Relaxed crystal structures

Cs2KInCl6 (Fm-3m), relaxed in r2SCAN+rVV10:
{"group": "Fm-3m", "cell": {"a": 10.859}, "sites": [["Cs", "8c", 0.25, 0.25, 0.25], ["K", "4a", 0, 0, 0], ["In", "4b", 0.5, 0.5, 0.5], ["Cl", "24e", 0.2688, 0, 0]]}

KIn4Cl5 (I-4), relaxed in r2SCAN+rVV10:
{"group": "I-4", "cell": {"a": 9.485, "c": 6.422}, "sites": [["K", "2a", 0, 0, 0], ["In", "8g", 0.1838, 0.4341, -0.0558], ["Cl", "2b", 0, 0, 0.5], ["Cl", "8g", 0.2774, 0.1344, 0.8599]]}

Li4Mg3In4Cl14 (Cmmm), relaxed in r2SCAN+rVV10:
{"group": "Cmmm", "cell": {"a": 4.981, "b": 47.027, "c": 4.945}, "sites": [["Mg", "2a", 0, 0, 0], ["Mg", "4j", 0, 0.3359, 0.5], ["In", "4j", 0, 0.4528, 0.5], ["In", "4i", 0, 0.1194, 0], ["Li", "4i", 0, 0.2764, 0], ["Li", "4j", 0, 0.2188, 0.5], ["Cl", "2b", 0.5, 0, 0], ["Cl", "2d", 0, 0, 0.5], ["Cl", "4i", 0, 0.0528, 0], ["Cl", "4j", 0, 0.3874, 0.5], ["Cl", "4i", 0, 0.3333, 0], ["Cl", "4j", 0, 0.1662, 0.5], ["Cl", "4j", 0, 0.2813, 0.5], ["Cl", "4i", 0, 0.2243, 0]]}

Li4Mg3In4Cl14 (Cmmm), relaxed in r2SCAN+rVV10:
{"group": "Cmmm", "cell": {"a": 4.929, "b": 46.097, "c": 4.918}, "sites": [["Mg", "2a", 0, 0, 0], ["Mg", "4i", 0, 0.1084, 0], ["In", "4j", 0, 0.4473, 0.5], ["In", "4j", 0, 0.3442, 0.5], ["Li", "4i", 0, 0.2156, 0], ["Li", "4j", 0, 0.2707, 0.5], ["Cl", "2b", 0.5, 0, 0], ["Cl", "2d", 0, 0, 0.5], ["Cl", "4i", 0, 0.0537, 0], ["Cl", "4i", 0, 0.3935, 0], ["Cl", "4j", 0, 0.1065, 0.5], ["Cl", "4i", 0, 0.1606, 0], ["Cl", "4i", 0, 0.2798, 0], ["Cl", "4j", 0, 0.2193, 0.5]]}

Li6Mg5In4Cl20 (I4/mmm), relaxed in r2SCAN+rVV10:
{"group": "I4/mmm", "cell": {"a": 5.007, "c": 62.154}, "sites": [["Mg", "2a", 0, 0, 0], ["Mg", "4e", 0, 0, 0.4152], ["Mg", "4e", 0, 0, 0.2068], ["In", "4e", 0, 0, 0.1176], ["In", "4e", 0, 0, 0.326], ["Li", "8g", 0, 0.5, 0.0415], ["Li", "4d", 0, 0.5, 0.25], ["Cl", "4c", 0, 0.5, 0], ["Cl", "4e", 0, 0, 0.0394], ["Cl", "4e", 0, 0, 0.4554], ["Cl", "8g", 0, 0.5, 0.0829], ["Cl", "4e", 0, 0, 0.3764], ["Cl", "4e", 0, 0, 0.1681], ["Cl", "8g", 0, 0.5, 0.2088], ["Cl", "4e", 0, 0, 0.247]]}

Li6Mg5In4Cl20 (I4/mmm), relaxed in r2SCAN+rVV10:
{"group": "I4/mmm", "cell": {"a": 4.977, "c": 60.215}, "sites": [["Mg", "2a", 0, 0, 0], ["Mg", "4e", 0, 0, 0.0816], ["Mg", "4e", 0, 0, 0.163], ["In", "4e", 0, 0, 0.4591], ["In", "4e", 0, 0, 0.3769], ["Li", "8g", 0, 0.5, 0.2062], ["Li", "4e", 0, 0, 0.2529], ["Cl", "4c", 0, 0.5, 0], ["Cl", "4d", 0, 0.5, 0.25], ["Cl", "8g", 0, 0.5, 0.0817], ["Cl", "8g", 0, 0.5, 0.1634], ["Cl", "4e", 0, 0, 0.0408], ["Cl", "4e", 0, 0, 0.1225], ["Cl", "4e", 0, 0, 0.2047], ["Cl", "4e", 0, 0, 0.2923]]}

Li6Mg5In4Cl20 (P21/c), relaxed in r2SCAN+rVV10:
{"group": "P2_1/c", "cell": {"a": 30.426, "b": 7.021, "c": 7.02, "beta": 96.55}, "sites": [["Mg", "2a", 0, 0, 0], ["Mg", "4e", 0.1631, 0.0008, 0.0808], ["Mg", "4e", 0.3259, -0.0003, 0.1641], ["In", "4e", 0.0813, 0.4977, 0.0206], ["In", "4e", 0.248, 0.5046, 0.1319], ["Li", "4e", 0.4125, 0.25, 0.4567], ["Li", "4e", 0.4127, 0.75, 0.4568], ["Li", "4e", 0.5058, -0.0001, 0.2528], ["Cl", "4e", 0.9956, 0.2263, 0.2715], ["Cl", "4e", 0.0818, 0.0276, 0.0431], ["Cl", "4e", 0.1672, 0.2115, 0.3716], ["Cl", "4e", 0.1603, 0.7129, 0.2926], ["Cl", "4e", 0.2449, 0.9831, 0.1211], ["Cl", "4e", 0.3261, 0.2494, 0.4145], ["Cl", "4e", 0.3282, 0.7499, 0.4148], ["Cl", "4e", 0.4094, 0.0013, 0.2052], ["Cl", "4e", 0.4155, 0.4995, 0.2082], ["Cl", "4e", 0.5001, 0.25, 0.5001]]}

Li6Mg5In4Cl20 (C2/m), no spin, relaxed in r2SCAN+rVV10:
{"group": "C2/m", "cell": {"a": 60.368, "b": 5.036, "c": 5.012, "beta": 94.03}, "sites": [["Li", "4i", 0.0427, 0, 0.5372], ["Li", "4i", 0.2495, 0, 0.2529], ["Li", "4i", 0.457, 0, 0.9655], ["Mg", "2a", 0, 0, 0], ["Mg", "4i", 0.2063, 0, 0.7234], ["Mg", "4i", 0.4134, 0, 0.4367], ["In", "4i", 0.1241, 0, 0.9928], ["In", "4i", 0.3312, 0, 0.7054], ["Cl", "2b", 0, 0.5, 0], ["Cl", "2c", 0, 0, 0.5], ["Cl", "4i", 0.0406, 0, 0.0344], ["Cl", "4i", 0.0858, 0, 0.5724], ["Cl", "4i", 0.1664, 0, 0.6529], ["Cl", "4i", 0.2076, 0, 0.2176], ["Cl", "4i", 0.2473, 0, 0.7498], ["Cl", "4i", 0.2929, 0, 0.2867], ["Cl", "4i", 0.3735, 0, 0.366], ["Cl", "4i", 0.4147, 0, 0.931], ["Cl", "4i", 0.4544, 0, 0.4632]]}

Li6Mg5In4Cl20 (C2/m), relaxed in r2SCAN+rVV10:
{"group": "C2/m", "cell": {"a": 60.366, "b": 5.036, "c": 5.012, "beta": 94.03}, "sites": [["Li", "4i", 0.0427, 0, 0.5371], ["Li", "4i", 0.2495, 0, 0.2529], ["Li", "4i", 0.457, 0, 0.9655], ["Mg", "2a", 0, 0, 0], ["Mg", "4i", 0.2063, 0, 0.7235], ["Mg", "4i", 0.4134, 0, 0.4369], ["In", "4i", 0.1241, 0, 0.9927], ["In", "4i", 0.3312, 0, 0.7055], ["Cl", "2b", 0, 0.5, 0], ["Cl", "2c", 0, 0, 0.5], ["Cl", "4i", 0.0406, 0, 0.0344], ["Cl", "4i", 0.0858, 0, 0.5724], ["Cl", "4i", 0.1664, 0, 0.6529], ["Cl", "4i", 0.2076, 0, 0.2176], ["Cl", "4i", 0.2473, 0, 0.7497], ["Cl", "4i", 0.2929, 0, 0.2867], ["Cl", "4i", 0.3735, 0, 0.3661], ["Cl", "4i", 0.4147, 0, 0.9311], ["Cl", "4i", 0.4544, 0, 0.4633]]}
